Relaxed structures: Zn0.1875Cd0.8125Se/Zn0.125Cd0.5Mg0.375S0.875Te0.125 on Zn0.25Cd0.75Se(001)

Each layer is strained to the substrate's lattice, and an alloy is one quasirandom cell.

Bulk Zn0.125Cd0.5Mg0.375S0.875Te0.125, strained in its (001) plane (8 Cd, 6 Mg, 14 S, 2 Te and 2 Zn atoms), relaxed in r2SCAN+rVV10:
32
Lattice="8.4825 0 0 0 8.4825 0 0 0 11.0146" pbc="T T T"
Cd 4.421 4.248 0.549
Mg 8.269 4.036 0.691
Cd 4.287 8.463 0.708
Cd 8.479 0.105 0.868
Te 2.11 4.279 2.077
S 6.382 4.202 2.199
S 2.17 8.463 2.213
S 6.34 0.021 2.281
Mg 6.39 6.33 3.501
Mg 6.362 2.138 3.557
Cd 2.103 2.053 3.718
Mg 2.098 6.498 3.67
S 4.277 6.312 4.797
S 4.344 2.18 4.924
S 8.446 6.323 4.911
S 8.368 2.179 5.025
Mg 4.263 4.272 6.168
Zn 8.446 4.288 6.183
Cd 4.282 8.458 6.165
Mg 8.434 8.454 6.204
S 2.062 4.227 7.335
S 2.076 0.029 7.429
S 6.402 4.356 7.455
S 6.395 8.378 7.541
Zn 6.264 6.364 8.731
Cd 6.376 2.132 8.79
Cd 2.234 6.342 8.774
Cd 2.096 2.159 8.858
S 4.391 6.391 10.146
S 4.265 2.078 10.225
S 8.449 2.101 10.286
Te 8.369 6.34 10.256

A superlattice of the two layers (32 Cd, 10 Mg, 21 S, 24 Se, 3 Te and 6 Zn atoms), relaxed in r2SCAN:
96
Lattice="8.4825 0 0 0 8.4825 0 0 0 34.7567" pbc="T T T"
Cd 0.002 4.256 0.636
Zn 8.442 8.475 0.723
Cd 4.264 4.283 0.757
Cd 4.313 8.453 0.878
Se 2.089 4.249 2.238
Se 1.983 8.475 2.16
Se 6.42 4.258 2.272
Se 6.541 8.466 2.273
Cd 2.036 2.095 3.765
Cd 6.457 2.124 3.812
Cd 2.03 6.388 3.782
Cd 6.464 6.358 3.853
Se 4.235 2.118 5.228
Se 4.23 6.362 5.244
Se 0.02 2.123 5.49
Se 0.027 6.356 5.514
Zn 0.011 0.006 6.807
Cd 4.248 0.004 6.79
Zn 0.012 4.232 6.816
Cd 4.244 4.234 6.802
Se 2.018 0.001 8.212
Se 6.481 0 8.209
Se 2.01 4.236 8.238
Se 6.487 4.236 8.236
Cd 2.052 2.107 9.796
Cd 6.442 2.103 9.804
Cd 2.049 6.371 9.79
Cd 6.445 6.374 9.798
Se 4.241 2.128 11.262
Se 4.241 6.348 11.257
Se 0.012 2.016 11.468
Se 0.012 6.458 11.467
Cd 4.233 4.239 12.843
Cd 4.195 8.477 12.814
Cd 0.004 4.237 12.916
Zn 0.026 8.479 12.875
Se 6.45 0 14.217
Se 2.014 8.478 14.326
Se 6.335 4.232 14.43
Se 2.143 4.235 14.454
Cd 6.369 2.028 15.886
Cd 6.368 6.445 15.868
Cd 2.1 2.079 15.975
Cd 2.101 6.393 15.973
Se 4.271 2.02 17.482
Se 8.436 2.09 17.519
Se 4.275 6.447 17.471
Se 8.429 6.371 17.504
Cd 4.391 4.234 18.911
Mg 8.249 4.237 18.875
Cd 8.466 8.466 19.127
Cd 4.248 8.469 19.193
Te 2.041 4.297 20.371
S 6.417 4.243 20.47
S 2.093 8.438 20.578
S 6.382 8.482 20.617
Mg 6.397 2.163 21.818
Mg 6.39 6.323 21.828
Cd 2.048 2.073 22.005
Mg 2.084 6.473 22.013
S 4.339 2.188 23.143
S 4.273 6.311 23.1
S 8.434 6.323 23.236
S 8.343 2.177 23.338
Cd 4.282 0.006 24.431
Mg 4.251 4.253 24.432
Zn 8.432 4.282 24.477
Mg 8.426 8.458 24.508
S 2.061 4.216 25.598
S 2.077 0.035 25.713
S 6.381 4.346 25.718
S 6.384 8.389 25.833
Cd 2.227 6.33 27.036
Zn 6.259 6.351 26.985
Cd 6.379 2.149 27.084
Cd 2.089 2.168 27.141
S 4.387 6.353 28.4
S 4.26 2.12 28.503
Te 8.362 6.3 28.518
S 8.45 2.134 28.582
Cd 4.418 4.261 29.896
Cd 4.301 8.453 29.903
Mg 8.273 4.043 30.045
Cd 8.471 0.087 30.106
Te 2.11 4.305 31.445
S 2.195 8.438 31.383
S 6.319 0.022 31.483
S 6.387 4.209 31.556
Mg 6.345 2.077 32.829
Mg 6.383 6.4 32.771
Cd 2.168 1.971 32.926
Mg 2.135 6.59 32.955
S 4.299 6.41 34.099
S 8.455 6.528 34.136
S 8.411 1.963 34.185
S 4.347 2.088 34.221
